Relaxed structures: Fm-3m TiN(100) on C2/m BiSe2(100)

6 cells of TiN(100) on 1 of BiSe2(100), with [001] along [010]; the film is strained by −1.7% and −4.4% in the plane and +1.2% along its normal. The learned potential PET-MAD placed the film on the substrate, for up to three pairs of terminations. DFT then relaxed up to 6 Å on each side of the interface, with the rest of the substrate held and the rest of the film rigid, and the same atoms of each slab alone.

The interface (16 Bi, 36 N, 32 Se and 36 Ti atoms), relaxed in r2SCAN+rVV10:
120
Lattice="4.1622 0 0 0 12.1382 0 0 0 53.76" pbc="T T F"
Se 0.021 0.497 7.346
Bi 1.554 4.266 8.083
Se 2.446 6.601 8.554
Bi 2.107 12.075 9.135
Se 0.016 9.944 9.305
Se 3.591 4.073 9.955
Se 0.013 1.92 10.945
Se 0.012 8.915 11.455
Bi 2.103 6.903 11.835
Se 2.044 11.706 12.535
Bi 2.081 2.245 13.074
Se 0 5.174 13.225
Se 2.081 8.134 14.307
Bi 0 11.063 14.458
Se 0 1.593 15.029
Bi 0 6.488 15.617
Se 2.081 4.425 15.957
Se 2.081 11.265 16.611
Se 2.081 9.092 17.577
Se 2.081 3.793 18.231
Bi 0 1.731 18.57
Se 0 6.626 19.159
Bi 0 9.294 19.73
Se 2.081 0.084 19.881
Se 0 3.045 20.962
Bi 2.081 5.973 21.113
Se 2.081 8.642 21.684
Bi 2.081 1.398 22.273
Se 0 11.474 22.612
Se 0 6.176 23.266
Se 0 4.003 24.232
Se 0 10.842 24.886
Bi 2.081 8.78 25.226
Se 2.081 1.536 25.814
Bi 2.081 4.205 26.385
Se 0 7.133 26.536
Se 2.081 10.094 27.618
Bi 0 0.884 27.768
Se 4.155 3.567 28.325
Bi 0.009 8.42 28.945
Se 2.071 6.466 29.719
Se 2.079 1.172 29.805
Se 1.999 11.151 30.798
Se 2.003 6.265 32.126
Bi 4.083 4.279 32.478
Bi 4.085 11.906 32.579
Se 4.1 9.13 32.944
Se 1.997 2.18 33.027
Ti 4.084 8.66 35.353
Ti 2.003 2.541 35.521
N 2.003 4.584 35.603
Ti 4.084 4.577 35.578
N 4.084 6.626 35.605
N 2.004 8.624 35.646
N 2.002 0.513 35.69
Ti 4.084 0.535 35.735
N 4.083 2.549 35.66
Ti 2.003 6.615 35.708
Ti 2.002 10.633 35.735
N 4.083 10.636 35.715
N 2.002 2.558 37.733
N 4.083 4.589 37.721
N 2.002 6.595 37.719
N 4.083 8.615 37.749
N 4.083 0.529 37.757
Ti 2.002 0.552 37.802
Ti 4.083 2.573 37.798
Ti 2.002 4.56 37.767
Ti 4.083 6.618 37.764
Ti 2.003 8.617 37.809
N 2.002 10.647 37.754
Ti 4.083 10.614 37.803
Ti 4.083 0.532 39.887
Ti 2.002 2.555 39.888
N 4.083 2.555 39.944
N 2.002 4.577 39.935
Ti 4.083 4.573 39.866
Ti 2.002 6.603 39.856
N 4.083 6.598 39.932
N 2.002 8.621 39.946
Ti 4.083 8.621 39.917
Ti 2.002 10.639 39.882
N 2.002 0.53 39.952
N 4.083 10.644 39.954
N 4.084 0.53 42.046
N 2.003 2.553 42.046
N 4.084 4.576 42.046
N 2.003 6.599 42.046
N 4.084 8.622 42.046
N 2.003 10.645 42.046
Ti 2.002 0.531 42.078
Ti 4.083 2.554 42.078
Ti 2.002 4.577 42.078
Ti 4.083 6.6 42.078
Ti 2.002 8.623 42.078
Ti 4.083 10.646 42.078
N 2.001 0.528 44.198
Ti 4.08 0.528 44.175
Ti 1.999 2.551 44.175
N 4.082 2.551 44.198
N 2.001 4.574 44.198
Ti 4.08 4.574 44.175
Ti 1.999 6.597 44.175
N 4.082 6.597 44.198
N 2.001 8.62 44.198
Ti 4.08 8.62 44.175
Ti 1.999 10.643 44.175
N 4.082 10.643 44.198
Ti 2.001 0.528 46.208
Ti 4.082 2.551 46.208
Ti 2.001 4.574 46.208
Ti 4.082 6.597 46.208
Ti 2.001 8.62 46.208
Ti 4.082 10.643 46.208
N 4.083 0.53 46.428
N 2.002 2.553 46.428
N 4.083 4.576 46.428
N 2.002 6.599 46.428
N 4.083 8.622 46.428
N 2.002 10.645 46.428

The slab of C2/m BiSe2(100) alone (16 Bi and 32 Se atoms), relaxed in r2SCAN+rVV10:
48
Lattice="4.1622 0 0 0 12.1382 0 0 0 40.32" pbc="T T F"
Se 0.021 0.497 7.09
Bi 1.554 4.266 7.826
Se 2.446 6.601 8.297
Bi 2.107 12.075 8.878
Se 0.016 9.944 9.048
Se 3.591 4.073 9.698
Se 0.013 1.92 10.688
Se 0.012 8.915 11.198
Bi 2.103 6.903 11.578
Se 2.044 11.706 12.278
Bi 2.081 2.245 12.817
Se 0 5.174 12.968
Se 2.081 8.134 14.05
Bi 0 11.063 14.201
Se 0 1.593 14.772
Bi 0 6.488 15.36
Se 2.081 4.425 15.7
Se 2.081 11.265 16.354
Se 2.081 9.092 17.32
Se 2.081 3.793 17.974
Bi 0 1.731 18.314
Se 0 6.626 18.902
Bi 0 9.294 19.473
Se 2.081 0.084 19.624
Se 0 3.045 20.705
Bi 2.081 5.973 20.856
Se 2.081 8.642 21.427
Bi 2.081 1.398 22.016
Se 0 11.474 22.355
Se 0 6.176 23.009
Se 0 4.003 23.975
Se 0 10.842 24.629
Bi 2.081 8.78 24.969
Se 2.081 1.536 25.557
Bi 2.081 4.205 26.128
Se 0 7.133 26.279
Se 2.081 10.094 27.361
Bi 0 0.884 27.512
Se 0.032 3.562 28.045
Bi 4.141 8.356 28.719
Se 2.079 6.336 29.12
Se 2.062 1.206 29.652
Se 2.702 11.216 30.622
Se 2.062 5.367 31.295
Bi 4.109 3.228 31.487
Se 3.777 8.693 32.121
Bi 0.604 10.975 32.532
Se 2.047 2.666 33.26

The strained slab of Fm-3m TiN(100) alone (36 N and 36 Ti atoms), relaxed in r2SCAN+rVV10:
72
Lattice="4.1622 0 0 0 12.1382 0 0 0 24" pbc="T T F"
N 2 0.524 6.593
N 4.081 2.547 6.593
N 2 4.57 6.593
N 4.081 6.593 6.593
N 2 8.617 6.593
N 4.081 10.639 6.593
Ti 4.081 0.524 6.789
Ti 2 2.547 6.789
Ti 4.081 4.57 6.789
Ti 2 6.593 6.789
Ti 4.081 8.617 6.789
Ti 2 10.639 6.789
Ti 2 0.524 8.837
N 4.081 0.524 8.781
N 2 2.547 8.781
Ti 4.081 2.547 8.837
Ti 2 4.571 8.837
N 4.081 4.571 8.781
N 2 6.594 8.781
Ti 4.081 6.593 8.837
Ti 2 8.617 8.837
N 4.081 8.617 8.781
N 2 10.64 8.781
Ti 4.081 10.639 8.837
Ti 4.081 0.524 10.891
Ti 2 2.547 10.891
Ti 4.081 4.571 10.891
Ti 1.999 6.593 10.891
Ti 4.08 8.617 10.891
Ti 2 10.64 10.891
N 2 0.524 10.966
N 4.081 2.547 10.966
N 1.999 4.571 10.966
N 4.08 6.594 10.966
N 1.999 8.617 10.966
N 4.081 10.64 10.966
Ti 1.999 0.525 13.087
N 4.081 0.524 13.056
N 2 2.547 13.056
Ti 4.08 2.548 13.087
Ti 1.999 4.571 13.087
N 4.081 4.57 13.056
N 2 6.593 13.056
Ti 4.08 6.594 13.087
Ti 1.999 8.617 13.087
N 4.081 8.616 13.056
N 2 10.639 13.056
Ti 4.08 10.64 13.087
N 1.998 0.522 15.207
Ti 4.077 0.522 15.185
Ti 1.996 2.545 15.185
N 4.079 2.545 15.207
N 1.998 4.568 15.207
Ti 4.077 4.568 15.185
Ti 1.996 6.591 15.185
N 4.079 6.591 15.207
N 1.998 8.614 15.207
Ti 4.077 8.614 15.185
Ti 1.996 10.637 15.185
N 4.079 10.637 15.207
Ti 1.999 0.522 17.218
Ti 4.08 2.545 17.218
Ti 1.999 4.569 17.218
Ti 4.08 6.592 17.218
Ti 1.999 8.614 17.218
Ti 4.08 10.638 17.218
N 4.08 0.524 17.437
N 1.999 2.547 17.437
N 4.08 4.57 17.437
N 1.999 6.593 17.437
N 4.08 8.616 17.437
N 1.999 10.639 17.437
